Relaxed surfaces of AgCd4O4 (I4/m)

Miller indices refer to the conventional cell with roughly a = 7.4 Å, c = 4.7 Å. A slab's termination, or an adsorbate's site, needn't be the most stable one. Unless it was free, the lattice is the bulk crystal's, which may come from another functional.

A (001) slab (5 Ag, 20 Cd and 20 O atoms), relaxed in PBEsol with the first 9 atoms held:
45
Lattice="7.4469 0 0 0 7.4469 0 0 0 23.717" pbc="T T F"
Ag 0 0 11.859
O 5.115 0.85 11.859
Cd 2.936 1.467 11.859
O 0.85 2.332 11.859
Cd 5.98 2.936 11.859
Cd 1.467 4.511 11.859
O 6.597 5.115 11.859
Cd 4.511 5.98 11.859
O 2.332 6.597 11.859
O 4.848 1.02 7.115
O 1.02 2.599 7.115
O 6.427 4.848 7.115
O 2.599 6.427 7.115
Cd 2.686 1.254 7.151
Cd 6.193 2.686 7.151
Cd 1.254 4.761 7.151
Cd 4.761 6.193 7.151
Ag 0 0 8.082
Cd 5.111 0.841 9.502
O 2.877 1.389 9.539
Cd 0.841 2.335 9.502
O 6.058 2.877 9.539
O 1.389 4.57 9.539
Cd 6.605 5.111 9.502
O 4.57 6.058 9.539
Cd 2.335 6.605 9.502
Ag 3.723 3.723 10.244
Ag 3.723 3.723 13.473
Cd 5.111 0.841 14.215
O 2.877 1.389 14.178
Cd 0.841 2.335 14.215
O 6.058 2.877 14.178
O 1.389 4.57 14.178
Cd 6.605 5.111 14.215
O 4.57 6.058 14.178
Cd 2.335 6.605 14.215
Ag 0 0 15.635
O 4.848 1.02 16.602
Cd 2.686 1.254 16.566
O 1.02 2.599 16.602
Cd 6.193 2.686 16.566
Cd 1.254 4.761 16.566
O 6.427 4.848 16.602
Cd 4.761 6.193 16.566
O 2.599 6.427 16.602

A (321) slab (6 Ag, 24 Cd and 24 O atoms), relaxed in PBEsol with the first 22 atoms held:
54
Lattice="5.7579 0 0 1.0466 11.8814 0 0 0 26.5453" pbc="T T F"
O 4.747 10.601 10.976
Cd 1.982 6.306 11.157
Cd 2.938 9.394 11.612
O 5.931 5.099 11.793
Cd 2.847 0.669 11.929
O 1.031 8.255 12.012
Ag 3.873 3.819 12.329
O 2.005 11.264 12.645
Cd 4.9 6.969 12.728
O 1.816 2.539 12.864
Cd 5.855 10.125 13.045
Cd 5.765 1.332 13.5
O 4.047 8.918 13.681
Cd 0.963 4.488 13.817
O 3.857 0.193 13.9
Ag 1.989 7.638 14.217
O 4.832 3.202 14.534
Cd 3.015 10.788 14.616
O 5.689 6.358 14.753
Cd 2.924 2.063 14.933
Cd 3.881 5.151 15.388
O 1.116 0.856 15.569
O 2.254 3.178 7.31
Cd 0.77 1.817 7.928
O 4.74 0.663 8.178
Cd 1.634 4.949 8.205
Ag 1.295 10.88 8.559
Cd 3.711 2.602 8.853
Ag 2.647 8.652 8.921
Cd 4.043 11.28 8.948
O 5.627 3.638 9.074
O 1.009 6.779 9.11
Cd 4.838 5.581 9.794
O 2.206 1.315 9.911
Cd 5.742 8.76 9.98
O 2.929 4.469 10.28
O 3.958 7.456 10.67
Cd 1.112 3.133 10.821
Cd 4.75 8.324 15.725
O 1.904 4.001 15.875
O 2.933 6.988 16.265
Cd 5.878 2.697 16.565
O 3.657 10.142 16.634
Cd 1.024 5.876 16.751
O 4.853 4.678 17.435
O 5.994 7.82 17.471
Cd 1.82 0.177 17.598
Ag 3.215 2.805 17.624
Cd 2.152 8.855 17.693
Ag 4.568 0.577 17.986
Cd 4.228 6.508 18.34
O 1.122 10.794 18.367
Cd 5.093 9.64 18.618
O 3.608 8.28 19.235

A (310) slab (5 Ag, 20 Cd and 20 O atoms), relaxed in PBEsol with the first 9 atoms held:
45
Lattice="4.6585 0 0 2.3293 11.7745 0 0 0 24.0722" pbc="T T F"
O 2.329 2.286 11.91
Cd 4.659 2.321 12.001
Ag 4.659 7.065 12.036
Cd 2.329 9.454 12.002
O 4.659 9.546 11.967
Cd 2.329 0.034 12.071
O 4.659 4.584 12.105
Cd 2.329 4.675 12.07
O 4.659 0.069 12.162
Ag 2.329 4.699 7.245
O 2.329 7.066 7.241
Cd 4.659 2.242 7.346
Cd 4.659 7.146 7.272
O 2.329 2.334 7.364
Cd 2.329 9.439 7.393
O 2.329 11.724 7.408
Cd 4.659 11.772 7.413
O 4.659 9.489 7.462
Cd 2.329 6.987 9.537
Cd 2.329 2.435 9.625
O 4.659 2.526 9.628
Cd 4.659 4.748 9.722
O 4.659 6.99 9.673
Cd 4.659 9.358 9.722
Ag 2.329 11.764 9.748
O 2.329 9.211 9.79
O 2.329 4.783 9.875
O 2.329 9.346 14.197
Ag 2.329 2.366 14.324
O 2.329 4.918 14.282
Cd 4.659 4.771 14.35
O 4.659 7.14 14.399
Cd 4.659 9.381 14.351
O 4.659 11.603 14.444
Cd 2.329 11.694 14.447
Cd 2.329 7.143 14.535
O 4.659 4.641 16.61
O 4.659 0.02 16.708
Cd 2.329 0.113 16.726
O 2.329 2.405 16.664
Cd 4.659 2.357 16.659
Cd 2.329 4.691 16.679
Cd 4.659 6.984 16.8
O 2.329 7.063 16.831
Ag 2.329 9.431 16.827
